Relaxed structures from a DFT study of Cu on Ti's site at the prismatic ⟨a⟩ edge dislocation in Ti (P63/mmc)

They can include metastable forms and reference structures, such as a clean host or a free molecule. Learned potentials proposed many of the starting structures, and made any amorphous part.

The defect in the dipole's cell (CuTi647), relaxed in PBEsol with the first 426 atoms held:
648
Lattice="39.0903 0 0 1.3669 30.2865 0 0 0 9.1859" pbc="T T T"
Ti 35.373 1.464 0.001
Ti 38.375 1.549 0.001
Ti 2.349 1.72 0.001
Ti 5.351 1.794 0.001
Ti 8.366 1.8 0.001
Ti 11.387 1.804 0.001
Ti 14.396 1.802 0.001
Ti 36.849 3.979 0.001
Ti 0.764 4.079 0.001
Ti 3.854 4.269 0.001
Ti 6.862 4.295 0.001
Ti 9.87 4.295 0.001
Ti 12.877 4.305 0.001
Ti 38.282 6.525 0.001
Ti 2.228 6.642 0.002
Ti 5.391 6.898 0.001
Ti 8.375 6.884 0.002
Ti 11.351 6.891 0.001
Ti 36.578 9 0.001
Ti 39.423 9.109 0.001
Ti 3.113 9.296 0.001
Ti 5.839 9.607 0.001
Ti 8.523 9.632 0
Ti 11.192 9.638 0.001
Ti 37.869 11.627 0.001
Ti 1.561 11.802 0.001
Ti 4.327 12.024 0.001
Ti 7.117 12.158 0
Ti 9.85 12.176 0
Ti 12.583 12.172 0
Ti 36.386 14.142 0.001
Ti 39.161 14.312 0.001
Ti 2.85 14.49 0
Ti 5.649 14.619 0
Ti 14.035 14.642 0
Ti 8.451 14.713 0
Ti 11.234 14.721 0
Ti 34.924 16.655 0.001
Ti 37.693 16.821 0.001
Ti 1.383 16.986 0.001
Ti 4.19 17.102 0
Ti 15.478 17.134 0
Ti 7.008 17.199 0
Ti 12.66 17.216 0
Ti 9.834 17.254 0
Ti 30.769 19.231 0.002
Ti 33.468 19.152 0.001
Ti 36.209 19.306 0.001
Ti 19.756 19.527 0.001
Ti 38.987 19.47 0.001
Ti 2.712 19.585 0
Ti 16.933 19.626 0.001
Ti 5.546 19.679 0
Ti 8.393 19.742 0
Ti 14.098 19.705 0
Ti 11.25 19.751 0
Ti 34.741 21.741 0.002
Ti 24.06 21.888 0.001
Ti 32.104 21.859 0
Ti 37.467 21.936 0.001
Ti 1.205 22.046 0.001
Ti 21.252 21.999 0.001
Ti 4.048 22.139 0
Ti 18.423 22.095 0.001
Ti 6.919 22.209 0
Ti 9.806 22.24 0
Ti 12.693 22.23 0
Ti 15.567 22.177 0
Ti 26.202 24.34 0.001
Ti 35.342 24.343 0.001
Ti 29.25 24.415 0.001
Ti 32.283 24.418 0.001
Ti 23.085 24.453 0.001
Ti 38.474 24.483 0.001
Ti 2.381 24.583 0.001
Ti 17.145 24.63 0.001
Ti 20.098 24.551 0.001
Ti 5.343 24.656 0.001
Ti 8.299 24.703 0.001
Ti 11.252 24.716 0.001
Ti 14.201 24.69 0
Ti 24.738 26.79 0.001
Ti 27.73 26.785 0.001
Ti 30.761 26.802 0.001
Ti 33.795 26.784 0.001
Ti 36.793 26.791 0.001
Ti 21.702 26.948 0.001
Ti 39.858 26.967 0.001
Ti 3.774 27.076 0.001
Ti 6.763 27.138 0.001
Ti 15.732 27.129 0.001
Ti 18.709 27.059 0.001
Ti 9.754 27.17 0.001
Ti 12.748 27.167 0.001
Ti 32.27 29.225 0.001
Ti 35.273 29.254 0.001
Ti 38.268 29.313 0.001
Ti 2.236 29.48 0.001
Ti 20.234 29.476 0.001
Ti 5.241 29.573 0.001
Ti 8.236 29.614 0.001
Ti 11.249 29.623 0.001
Ti 14.257 29.614 0.001
Ti 17.243 29.571 0.001
Ti 33.896 0.686 2.298
Ti 36.899 0.769 2.298
Ti 0.867 0.935 2.298
Ti 3.864 1.004 2.298
Ti 6.856 1.041 2.298
Ti 9.875 1.048 2.298
Ti 12.889 1.037 2.298
Ti 15.872 0.995 2.297
Ti 35.368 3.178 2.298
Ti 38.373 3.281 2.298
Ti 2.346 3.454 2.298
Ti 5.339 3.489 2.298
Ti 8.357 3.471 2.298
Ti 11.383 3.473 2.298
Ti 14.395 3.491 2.297
Ti 36.776 5.669 2.298
Ti 0.678 5.772 2.298
Ti 3.771 5.925 2.298
Ti 6.843 5.861 2.298
Ti 9.865 5.852 2.298
Ti 12.887 5.869 2.298
Ti 38.002 8.199 2.298
Ti 1.756 8.311 2.298
Ti 7.156 8.42 2.299
Ti 9.861 8.409 2.297
Ti 12.566 8.43 2.298
Ti 4.507 8.522 2.297
Ti 36.501 10.655 2.298
Ti 39.325 10.765 2.298
Ti 3.027 10.933 2.298
Ti 8.491 11.031 2.296
Ti 11.216 11.036 2.297
Ti 5.783 11.106 2.297
Ti 37.844 13.247 2.298
Ti 1.539 13.408 2.297
Ti 4.312 13.583 2.297
Ti 7.101 13.678 2.296
Ti 9.845 13.676 2.296
Ti 12.59 13.691 2.296
Ti 36.382 15.738 2.298
Ti 39.16 15.911 2.297
Ti 2.842 16.089 2.297
Ti 5.642 16.208 2.297
Ti 14.029 16.231 2.296
Ti 8.444 16.283 2.297
Ti 11.225 16.29 2.296
Ti 32.136 18.089 2.298
Ti 34.911 18.2 2.297
Ti 37.671 18.414 2.297
Ti 1.352 18.601 2.297
Ti 4.16 18.729 2.297
Ti 18.306 18.656 2.297
Ti 6.988 18.82 2.297
Ti 12.653 18.835 2.297
Ti 15.484 18.76 2.297
Ti 9.82 18.866 2.297
Ti 28.109 20.615 2.298
Ti 30.764 20.632 2.299
Ti 33.42 20.626 2.297
Ti 25.404 20.86 2.297
Ti 36.125 20.921 2.298
Ti 22.653 21.05 2.297
Ti 38.881 21.12 2.297
Ti 2.621 21.239 2.297
Ti 19.839 21.173 2.297
Ti 5.482 21.335 2.297
Ti 16.987 21.277 2.297
Ti 8.358 21.395 2.297
Ti 11.242 21.402 2.297
Ti 14.12 21.357 2.297
Ti 27.789 23.342 2.298
Ti 30.766 23.388 2.298
Ti 33.743 23.352 2.298
Ti 24.649 23.554 2.298
Ti 36.908 23.605 2.297
Ti 21.61 23.662 2.297
Ti 39.953 23.716 2.297
Ti 3.851 23.811 2.297
Ti 15.668 23.847 2.297
Ti 18.626 23.76 2.297
Ti 6.816 23.886 2.297
Ti 9.772 23.919 2.297
Ti 12.721 23.905 2.297
Ti 26.248 25.973 2.297
Ti 29.251 25.974 2.297
Ti 32.269 25.979 2.297
Ti 35.276 25.988 2.297
Ti 23.175 26.125 2.297
Ti 20.179 26.227 2.297
Ti 38.375 26.168 2.297
Ti 2.291 26.268 2.297
Ti 5.279 26.346 2.297
Ti 17.201 26.312 2.297
Ti 8.265 26.399 2.297
Ti 11.247 26.414 2.297
Ti 14.226 26.38 2.297
Ti 30.754 28.475 2.297
Ti 33.778 28.474 2.297
Ti 36.784 28.528 2.297
Ti 21.695 28.668 2.297
Ti 39.85 28.698 2.297
Ti 3.764 28.789 2.297
Ti 6.75 28.849 2.297
Ti 15.731 28.833 2.297
Ti 18.706 28.764 2.297
Ti 9.744 28.885 2.297
Ti 12.745 28.879 2.297
Ti 35.373 1.464 4.594
Ti 38.375 1.549 4.594
Ti 2.349 1.72 4.594
Ti 5.351 1.794 4.594
Ti 8.366 1.8 4.594
Ti 11.387 1.803 4.594
Ti 14.396 1.802 4.594
Ti 36.849 3.979 4.594
Ti 0.764 4.079 4.594
Ti 3.854 4.269 4.594
Ti 6.862 4.295 4.594
Ti 9.87 4.295 4.594
Ti 12.877 4.305 4.594
Ti 38.282 6.525 4.594
Ti 2.228 6.642 4.595
Ti 5.39 6.898 4.594
Ti 8.375 6.884 4.595
Ti 11.351 6.89 4.594
Ti 36.578 9 4.594
Ti 39.423 9.109 4.594
Ti 3.113 9.296 4.594
Ti 5.839 9.607 4.594
Ti 8.523 9.632 4.593
Ti 11.192 9.638 4.594
Ti 37.869 11.626 4.594
Ti 1.561 11.802 4.594
Ti 4.327 12.024 4.593
Ti 7.117 12.158 4.593
Ti 9.85 12.176 4.593
Ti 12.583 12.172 4.593
Ti 36.386 14.142 4.594
Ti 39.161 14.313 4.594
Ti 2.85 14.49 4.593
Ti 5.649 14.619 4.593
Ti 14.035 14.642 4.593
Ti 8.451 14.714 4.593
Ti 11.234 14.721 4.593
Ti 34.924 16.655 4.594
Ti 37.693 16.821 4.594
Ti 1.383 16.986 4.594
Ti 4.19 17.102 4.593
Ti 15.478 17.134 4.593
Ti 7.008 17.199 4.593
Ti 12.66 17.216 4.593
Ti 9.834 17.254 4.593
Ti 30.769 19.231 4.595
Ti 33.469 19.152 4.594
Ti 36.209 19.306 4.594
Ti 19.756 19.527 4.594
Ti 38.987 19.47 4.594
Ti 2.712 19.585 4.593
Ti 16.933 19.626 4.593
Ti 5.546 19.679 4.593
Ti 8.393 19.742 4.593
Ti 14.098 19.705 4.593
Ti 11.25 19.751 4.593
Ti 26.777 21.735 4.591
Ti 34.741 21.741 4.595
Ti 24.06 21.888 4.594
Ti 29.419 21.854 4.593
Ti 32.104 21.858 4.592
Ti 37.467 21.935 4.594
Ti 1.205 22.046 4.594
Ti 21.252 21.999 4.594
Ti 4.048 22.139 4.593
Ti 18.423 22.095 4.593
Ti 6.919 22.209 4.593
Ti 9.806 22.24 4.593
Ti 12.693 22.23 4.593
Ti 15.567 22.177 4.593
Ti 26.202 24.34 4.594
Ti 35.342 24.343 4.594
Ti 29.249 24.415 4.594
Ti 32.283 24.418 4.594
Ti 23.085 24.453 4.594
Ti 38.474 24.483 4.594
Ti 2.381 24.582 4.593
Ti 17.145 24.63 4.593
Ti 20.098 24.551 4.594
Ti 5.343 24.656 4.594
Ti 8.299 24.703 4.593
Ti 11.252 24.716 4.593
Ti 14.201 24.69 4.593
Ti 24.738 26.79 4.594
Ti 27.73 26.785 4.594
Ti 30.761 26.802 4.594
Ti 33.795 26.784 4.594
Ti 36.793 26.791 4.594
Ti 21.702 26.948 4.594
Ti 39.858 26.967 4.594
Ti 3.774 27.076 4.594
Ti 6.763 27.138 4.594
Ti 15.732 27.129 4.594
Ti 18.709 27.059 4.594
Ti 9.754 27.17 4.594
Ti 12.748 27.167 4.594
Ti 32.27 29.225 4.594
Ti 35.273 29.254 4.594
Ti 38.268 29.313 4.594
Ti 2.236 29.48 4.594
Ti 20.234 29.476 4.594
Ti 5.241 29.573 4.594
Ti 8.236 29.614 4.594
Ti 11.249 29.623 4.594
Ti 14.257 29.615 4.594
Ti 17.243 29.571 4.594
Ti 33.896 0.685 6.891
Ti 36.899 0.769 6.89
Ti 0.867 0.935 6.891
Ti 3.864 1.004 6.89
Ti 6.856 1.041 6.891
Ti 9.875 1.048 6.891
Ti 12.889 1.037 6.89
Ti 15.872 0.995 6.89
Ti 35.368 3.178 6.891
Ti 38.373 3.281 6.891
Ti 2.346 3.454 6.891
Ti 5.339 3.489 6.891
Ti 8.357 3.471 6.891
Ti 11.383 3.473 6.891
Ti 14.395 3.491 6.89
Ti 36.776 5.669 6.891
Ti 0.678 5.773 6.891
Ti 3.771 5.925 6.891
Ti 6.843 5.861 6.89
Ti 9.865 5.852 6.891
Ti 12.887 5.869 6.891
Ti 38.002 8.199 6.891
Ti 1.756 8.311 6.891
Ti 7.156 8.42 6.893
Ti 9.861 8.409 6.89
Ti 12.566 8.43 6.89
Ti 4.507 8.522 6.89
Ti 36.501 10.655 6.891
Ti 39.325 10.765 6.891
Ti 3.027 10.933 6.891
Ti 8.491 11.031 6.889
Ti 11.216 11.037 6.89
Ti 5.783 11.106 6.89
Ti 37.844 13.247 6.891
Ti 1.539 13.408 6.89
Ti 4.312 13.583 6.89
Ti 7.101 13.678 6.889
Ti 9.845 13.676 6.89
Ti 12.59 13.691 6.889
Ti 36.382 15.738 6.891
Ti 39.16 15.911 6.89
Ti 2.842 16.089 6.89
Ti 5.642 16.209 6.89
Ti 14.029 16.231 6.89
Ti 8.444 16.283 6.89
Ti 11.226 16.29 6.89
Ti 32.136 18.089 6.891
Ti 34.912 18.2 6.89
Ti 37.67 18.414 6.89
Ti 1.352 18.601 6.89
Ti 4.16 18.729 6.89
Ti 18.306 18.656 6.89
Ti 6.988 18.82 6.89
Ti 12.653 18.835 6.89
Ti 15.484 18.76 6.89
Ti 9.82 18.866 6.89
Ti 28.108 20.614 6.891
Ti 30.764 20.632 6.891
Ti 33.42 20.626 6.89
Ti 25.404 20.861 6.89
Ti 36.125 20.92 6.891
Ti 22.653 21.05 6.89
Ti 38.881 21.12 6.891
Ti 2.621 21.239 6.89
Ti 19.839 21.173 6.89
Ti 5.482 21.335 6.89
Ti 16.987 21.277 6.89
Ti 8.358 21.395 6.89
Ti 11.242 21.402 6.89
Ti 14.12 21.357 6.89
Ti 27.79 23.342 6.891
Ti 30.766 23.387 6.891
Ti 33.743 23.352 6.891
Ti 24.649 23.554 6.891
Ti 36.907 23.605 6.89
Ti 21.61 23.662 6.89
Ti 39.953 23.716 6.89
Ti 3.851 23.811 6.89
Ti 15.668 23.847 6.89
Ti 18.626 23.76 6.89
Ti 6.816 23.886 6.89
Ti 9.772 23.919 6.89
Ti 12.721 23.905 6.89
Ti 26.248 25.973 6.89
Ti 29.251 25.974 6.89
Ti 32.269 25.979 6.89
Ti 35.276 25.987 6.89
Ti 23.175 26.124 6.89
Ti 20.179 26.227 6.89
Ti 38.375 26.168 6.89
Ti 2.291 26.268 6.89
Ti 5.279 26.346 6.89
Ti 17.201 26.312 6.89
Ti 8.265 26.399 6.89
Ti 11.247 26.414 6.89
Ti 14.226 26.38 6.89
Ti 30.754 28.475 6.89
Ti 33.778 28.474 6.89
Ti 36.784 28.528 6.89
Ti 21.695 28.668 6.89
Ti 39.85 28.698 6.89
Ti 3.764 28.789 6.89
Ti 6.75 28.849 6.89
Ti 15.731 28.832 6.89
Ti 18.706 28.764 6.89
Ti 9.744 28.885 6.89
Ti 12.745 28.879 6.89
Ti 26.777 21.735 9.185
Ti 29.419 21.854 9.185
Ti 26.383 1.42 0.001
Ti 29.379 1.397 0.001
Ti 32.384 1.413 0.001
Ti 23.418 1.479 0.001
Ti 20.432 1.58 0.001
Ti 17.388 1.732 0.001
Ti 24.915 3.945 0.001
Ti 27.884 3.886 0.001
Ti 30.861 3.871 0.001
Ti 33.856 3.912 0.001
Ti 21.944 4.02 0.001
Ti 18.959 4.114 0.001
Ti 15.884 4.29 0.001
Ti 26.363 6.412 0.001
Ti 29.346 6.382 0.001
Ti 32.326 6.381 0.001
Ti 35.299 6.435 0.001
Ti 23.541 6.478 0
Ti 20.548 6.589 0.001
Ti 17.491 6.691 0.001
Ti 14.338 6.916 0.001
Ti 27.903 8.944 0.002
Ti 30.81 8.88 0.001
Ti 33.697 8.912 0.001
Cu 25.071 8.953 0.001
Ti 22.265 9.114 0
Ti 19.403 9.173 0
Ti 16.619 9.345 0.001
Ti 13.88 9.624 0.001
Ti 26.567 11.406 0.001
Ti 29.371 11.416 0.001
Ti 32.221 11.434 0.001
Ti 23.715 11.516 0.002
Ti 35.055 11.506 0.001
Ti 20.943 11.7 0.001
Ti 18.147 11.868 0.001
Ti 15.373 12.055 0
Ti 27.987 13.999 0.002
Ti 30.79 13.963 0.001
Ti 33.585 14.031 0.001
Ti 25.189 14.063 0.002
Ti 22.404 14.231 0.001
Ti 19.619 14.379 0.001
Ti 16.836 14.531 0
Ti 26.634 16.617 0.002
Ti 29.405 16.554 0.002
Ti 32.142 16.574 0.002
Ti 23.856 16.754 0.001
Ti 21.086 16.895 0.001
Ti 18.289 17.034 0.001
Ti 28.065 19.145 0.002
Ti 25.329 19.258 0.001
Ti 22.559 19.405 0.001
Ti 29.246 29.227 0.001
Ti 23.262 29.321 0.001
Ti 26.248 29.259 0.001
Ti 24.876 0.68 2.302
Ti 27.873 0.653 2.295
Ti 30.889 0.66 2.297
Ti 21.885 0.763 2.296
Ti 18.858 0.923 2.296
Ti 26.388 3.119 2.296
Ti 29.369 3.115 2.301
Ti 32.37 3.129 2.296
Ti 23.402 3.176 2.295
Ti 20.421 3.299 2.302
Ti 17.383 3.457 2.296
Ti 24.949 5.599 2.33
Ti 27.883 5.588 2.291
Ti 30.841 5.574 2.289
Ti 33.807 5.606 2.297
Ti 22.018 5.704 2.295
Ti 19.035 5.8 2.287
Ti 15.958 5.939 2.297
Ti 29.356 8.048 2.292
Ti 26.458 8.098 2.269
Ti 32.254 8.057 2.301
Ti 35.144 8.111 2.297
Ti 20.813 8.244 2.289
Ti 23.667 8.164 2.264
Ti 17.976 8.352 2.299
Ti 15.221 8.543 2.295
Ti 30.815 10.539 2.295
Ti 25.107 10.569 2.267
Ti 27.971 10.561 2.327
Ti 33.662 10.571 2.296
Ti 22.261 10.722 2.327
Ti 19.462 10.828 2.292
Ti 16.681 10.976 2.295
Ti 13.924 11.123 2.297
Ti 29.381 13.046 2.297
Ti 26.544 13.081 2.289
Ti 32.214 13.052 2.302
Ti 35.034 13.135 2.297
Ti 23.741 13.182 2.291
Ti 20.933 13.333 2.295
Ti 18.156 13.469 2.301
Ti 15.38 13.615 2.296
Ti 30.784 15.542 2.296
Ti 27.975 15.582 2.301
Ti 33.585 15.617 2.297
Ti 25.183 15.682 2.288
Ti 22.402 15.829 2.303
Ti 19.619 15.993 2.295
Ti 16.835 16.133 2.296
Ti 29.407 18.078 2.297
Ti 26.638 18.16 2.297
Ti 23.876 18.341 2.298
Ti 21.103 18.514 2.296
Ti 24.735 28.513 2.297
Ti 27.735 28.467 2.297
Ti 26.397 1.418 4.594
Ti 29.38 1.393 4.594
Ti 32.383 1.413 4.594
Ti 23.406 1.479 4.594
Ti 20.429 1.575 4.594
Ti 17.391 1.732 4.594
Ti 24.914 3.917 4.594
Ti 27.875 3.896 4.594
Ti 30.874 3.873 4.594
Ti 33.861 3.909 4.594
Ti 21.956 4.027 4.594
Ti 18.947 4.123 4.594
Ti 15.879 4.287 4.593
Ti 26.442 6.432 4.594
Ti 29.386 6.359 4.594
Ti 32.33 6.372 4.594
Ti 35.299 6.436 4.594
Ti 23.473 6.509 4.593
Ti 20.499 6.572 4.593
Ti 17.492 6.682 4.594
Ti 14.338 6.918 4.594
Ti 27.919 8.875 4.594
Ti 30.803 8.882 4.594
Ti 33.704 8.913 4.594
Ti 22.233 9.037 4.593
Ti 25.07 8.96 4.594
Ti 19.405 9.182 4.594
Ti 16.611 9.342 4.594
Ti 13.88 9.623 4.593
Ti 29.4 11.428 4.594
Ti 32.229 11.425 4.594
Ti 26.53 11.471 4.595
Ti 35.054 11.507 4.594
Ti 23.755 11.569 4.594
Ti 20.912 11.714 4.594
Ti 18.139 11.861 4.593
Ti 15.372 12.056 4.593
Ti 27.985 13.986 4.594
Ti 30.788 13.976 4.594
Ti 33.589 14.034 4.594
Ti 25.19 14.109 4.594
Ti 22.406 14.207 4.595
Ti 19.623 14.39 4.594
Ti 16.833 14.533 4.593
Ti 26.628 16.623 4.595
Ti 29.409 16.56 4.594
Ti 32.142 16.573 4.595
Ti 23.864 16.753 4.594
Ti 21.082 16.899 4.594
Ti 18.289 17.033 4.593
Ti 28.066 19.145 4.595
Ti 25.33 19.261 4.594
Ti 22.558 19.403 4.594
Ti 29.245 29.228 4.594
Ti 23.264 29.322 4.594
Ti 26.247 29.254 4.594
Ti 24.876 0.68 6.886
Ti 27.873 0.653 6.893
Ti 30.889 0.66 6.891
Ti 21.885 0.763 6.892
Ti 18.858 0.923 6.892
Ti 26.387 3.119 6.893
Ti 29.369 3.114 6.887
Ti 32.37 3.129 6.892
Ti 23.402 3.176 6.893
Ti 20.421 3.299 6.886
Ti 17.383 3.457 6.891
Ti 24.949 5.598 6.859
Ti 27.884 5.588 6.898
Ti 30.841 5.574 6.899
Ti 33.806 5.606 6.891
Ti 22.017 5.704 6.892
Ti 19.036 5.801 6.9
Ti 15.958 5.939 6.89
Ti 29.356 8.048 6.896
Ti 26.458 8.098 6.92
Ti 32.254 8.057 6.887
Ti 35.144 8.111 6.892
Ti 20.812 8.243 6.897
Ti 23.667 8.164 6.924
Ti 17.975 8.352 6.887
Ti 15.221 8.543 6.892
Ti 30.815 10.539 6.893
Ti 25.106 10.568 6.922
Ti 27.971 10.56 6.861
Ti 33.662 10.571 6.892
Ti 22.261 10.722 6.86
Ti 19.462 10.828 6.894
Ti 16.681 10.976 6.891
Ti 13.924 11.122 6.89
Ti 29.381 13.046 6.892
Ti 26.545 13.081 6.9
Ti 32.213 13.052 6.886
Ti 35.034 13.135 6.891
Ti 23.741 13.181 6.898
Ti 20.933 13.333 6.892
Ti 18.156 13.469 6.886
Ti 15.38 13.615 6.89
Ti 30.784 15.542 6.893
Ti 27.975 15.582 6.887
Ti 33.585 15.617 6.891
Ti 25.183 15.682 6.9
Ti 22.402 15.829 6.885
Ti 19.619 15.993 6.892
Ti 16.835 16.133 6.89
Ti 29.406 18.078 6.892
Ti 26.638 18.16 6.892
Ti 23.876 18.341 6.89
Ti 21.103 18.514 6.891
Ti 24.735 28.513 6.891
Ti 27.735 28.467 6.89

The defect in the perfect supercell (CuTi255), relaxed in PBEsol with the first 38 atoms held:
256
Lattice="23.2114 0 0 11.6057 20.1017 0 0 0 9.1859" pbc="T T T"
Ti 11.606 1.675 0
Ti 11.606 6.701 0
Ti 10.155 9.213 0
Ti 13.056 9.213 0
Ti 17.409 11.726 0
Ti 29.014 11.726 0
Ti 21.761 14.239 0
Ti 24.662 14.239 0
Ti 23.212 16.751 0
Ti 11.606 3.35 2.297
Ti 11.606 8.376 2.297
Ti 7.254 10.888 2.297
Ti 15.958 10.888 2.297
Ti 20.31 13.401 2.297
Ti 23.212 13.401 2.297
Ti 26.113 13.401 2.297
Ti 21.761 15.914 2.297
Ti 24.662 15.914 2.297
Ti 23.212 18.427 2.297
Ti 11.606 1.675 4.593
Ti 11.606 6.701 4.593
Ti 10.155 9.213 4.593
Ti 13.056 9.213 4.593
Ti 17.409 11.726 4.593
Ti 29.014 11.726 4.593
Ti 21.761 14.239 4.593
Ti 24.662 14.239 4.593
Ti 23.212 16.751 4.593
Ti 11.606 3.35 6.889
Ti 11.606 8.376 6.889
Ti 7.254 10.888 6.889
Ti 15.958 10.888 6.889
Ti 20.31 13.401 6.889
Ti 23.212 13.401 6.889
Ti 26.113 13.401 6.889
Ti 21.761 15.914 6.889
Ti 24.662 15.914 6.889
Ti 23.212 18.427 6.889
Ti 2.86 1.723 0.001
Ti 5.79 1.679 0
Ti 8.694 1.674 0
Ti 14.52 1.675 0
Ti 17.423 1.679 0
Ti 20.353 1.724 0
Cu 23.211 1.674 0
Ti 21.741 4.13 0.001
Ti 24.684 4.128 0.001
Ti 4.345 4.183 0
Ti 7.252 4.191 0
Ti 10.157 4.186 0
Ti 13.058 4.186 0
Ti 15.963 4.192 0
Ti 18.869 4.183 0
Ti 5.806 6.697 0
Ti 8.704 6.7 0
Ti 14.509 6.7 0
Ti 17.409 6.697 0
Ti 20.315 6.687 0.001
Ti 23.213 6.664 0
Ti 26.11 6.687 0
Ti 7.253 9.215 0
Ti 15.96 9.215 0
Ti 18.867 9.205 0
Ti 21.762 9.201 0
Ti 24.663 9.201 0
Ti 27.557 9.204 0
Ti 8.704 11.727 0
Ti 11.607 11.727 0
Ti 14.51 11.727 0
Ti 20.312 11.725 0
Ti 23.212 11.723 0
Ti 26.113 11.725 0
Ti 10.161 14.24 0
Ti 13.054 14.24 0
Ti 15.955 14.25 0
Ti 18.859 14.241 0
Ti 27.566 14.242 0
Ti 30.471 14.249 0
Ti 11.608 16.762 0
Ti 14.498 16.762 0
Ti 17.399 16.759 0
Ti 20.308 16.753 0
Ti 26.118 16.754 0
Ti 29.027 16.759 0
Ti 31.927 16.762 0
Ti 12.995 19.278 0.001
Ti 15.927 19.283 0
Ti 18.849 19.27 0
Ti 21.76 19.264 0
Ti 24.666 19.265 0
Ti 27.577 19.271 0
Ti 30.5 19.284 -0.001
Ti 33.43 19.275 -0.001
Ti 4.33 0.843 2.29
Ti 7.241 0.838 2.299
Ti 10.151 0.837 2.296
Ti 13.059 0.838 2.296
Ti 15.969 0.838 2.3
Ti 18.879 0.843 2.291
Ti 1.413 0.859 2.271
Ti 21.797 0.856 2.272
Ti 23.211 3.306 2.271
Ti 2.921 3.361 2.321
Ti 5.814 3.354 2.296
Ti 8.706 3.35 2.295
Ti 14.505 3.351 2.295
Ti 17.397 3.354 2.297
Ti 20.29 3.361 2.322
Ti 21.765 5.842 2.291
Ti 24.656 5.841 2.29
Ti 4.361 5.87 2.296
Ti 7.256 5.864 2.299
Ti 10.155 5.863 2.296
Ti 13.055 5.862 2.296
Ti 15.954 5.865 2.3
Ti 18.85 5.87 2.297
Ti 5.804 8.376 2.295
Ti 8.704 8.375 2.296
Ti 14.506 8.376 2.296
Ti 17.407 8.376 2.295
Ti 20.314 8.365 2.3
Ti 23.21 8.36 2.29
Ti 26.107 8.364 2.299
Ti 10.154 10.887 2.296
Ti 13.056 10.887 2.296
Ti 18.86 10.885 2.296
Ti 21.761 10.881 2.296
Ti 24.66 10.881 2.295
Ti 27.561 10.884 2.296
Ti 8.704 13.399 2.295
Ti 11.605 13.396 2.3
Ti 14.507 13.398 2.295
Ti 17.406 13.403 2.296
Ti 29.015 13.403 2.296
Ti 10.153 15.901 2.296
Ti 13.058 15.901 2.297
Ti 15.951 15.922 2.299
Ti 18.853 15.917 2.295
Ti 27.569 15.918 2.296
Ti 30.471 15.922 2.299
Ti 11.606 18.402 2.321
Ti 14.491 18.441 2.291
Ti 17.395 18.433 2.291
Ti 20.303 18.428 2.295
Ti 26.119 18.429 2.296
Ti 29.027 18.434 2.29
Ti 31.931 18.44 2.29
Ti 2.879 1.657 4.593
Ti 5.782 1.678 4.593
Ti 8.698 1.676 4.593
Ti 14.515 1.677 4.593
Ti 17.432 1.679 4.593
Ti 20.336 1.658 4.593
Ti 23.214 1.676 4.595
Ti 4.366 4.196 4.593
Ti 7.259 4.186 4.593
Ti 10.156 4.187 4.593
Ti 13.058 4.187 4.593
Ti 15.956 4.187 4.593
Ti 18.849 4.195 4.594
Ti 21.791 4.176 4.594
Ti 24.636 4.176 4.593
Ti 5.804 6.705 4.593
Ti 8.707 6.702 4.593
Ti 14.506 6.702 4.593
Ti 17.41 6.706 4.593
Ti 20.32 6.68 4.593
Ti 23.213 6.704 4.593
Ti 26.106 6.68 4.593
Ti 7.253 9.214 4.593
Ti 15.96 9.214 4.593
Ti 18.863 9.208 4.593
Ti 21.767 9.21 4.593
Ti 24.658 9.21 4.593
Ti 27.561 9.207 4.593
Ti 8.705 11.728 4.593
Ti 11.607 11.723 4.593
Ti 14.509 11.727 4.593
Ti 20.312 11.724 4.593
Ti 23.212 11.727 4.593
Ti 26.113 11.724 4.593
Ti 10.153 14.237 4.593
Ti 13.062 14.236 4.593
Ti 15.955 14.245 4.593
Ti 18.859 14.241 4.593
Ti 27.567 14.242 4.593
Ti 30.47 14.244 4.593
Ti 11.607 16.738 4.593
Ti 14.495 16.77 4.593
Ti 17.409 16.757 4.593
Ti 20.311 16.752 4.593
Ti 26.114 16.752 4.593
Ti 29.017 16.759 4.593
Ti 31.931 16.769 4.593
Ti 13.061 19.294 4.593
Ti 15.961 19.263 4.593
Ti 18.855 19.262 4.593
Ti 21.76 19.265 4.593
Ti 24.667 19.265 4.593
Ti 27.571 19.262 4.593
Ti 30.465 19.264 4.593
Ti 33.365 19.294 4.593
Ti 4.33 0.843 6.896
Ti 7.241 0.837 6.887
Ti 10.151 0.838 6.89
Ti 13.059 0.838 6.89
Ti 15.968 0.838 6.887
Ti 18.88 0.844 6.895
Ti 1.414 0.858 6.915
Ti 21.797 0.858 6.916
Ti 23.211 3.307 6.916
Ti 2.921 3.361 6.864
Ti 5.814 3.354 6.889
Ti 8.706 3.35 6.891
Ti 14.505 3.351 6.891
Ti 17.397 3.354 6.89
Ti 20.291 3.361 6.866
Ti 21.765 5.841 6.896
Ti 24.656 5.84 6.895
Ti 4.361 5.87 6.89
Ti 7.256 5.864 6.887
Ti 10.155 5.863 6.89
Ti 13.055 5.863 6.89
Ti 15.954 5.865 6.887
Ti 18.849 5.87 6.89
Ti 5.804 8.376 6.891
Ti 8.704 8.375 6.89
Ti 14.506 8.376 6.89
Ti 17.406 8.376 6.891
Ti 20.314 8.364 6.887
Ti 23.211 8.36 6.896
Ti 26.106 8.364 6.887
Ti 10.154 10.887 6.89
Ti 13.056 10.887 6.89
Ti 18.86 10.885 6.89
Ti 21.761 10.881 6.891
Ti 24.66 10.881 6.891
Ti 27.562 10.884 6.89
Ti 8.704 13.399 6.891
Ti 11.605 13.396 6.887
Ti 14.507 13.398 6.891
Ti 17.406 13.403 6.89
Ti 29.016 13.403 6.89
Ti 10.153 15.902 6.89
Ti 13.058 15.901 6.889
Ti 15.95 15.923 6.887
Ti 18.854 15.917 6.891
Ti 27.569 15.918 6.891
Ti 30.471 15.922 6.887
Ti 11.606 18.403 6.865
Ti 14.49 18.441 6.896
Ti 17.395 18.433 6.896
Ti 20.303 18.428 6.891
Ti 26.119 18.429 6.891
Ti 29.028 18.434 6.896
Ti 31.931 18.44 6.894
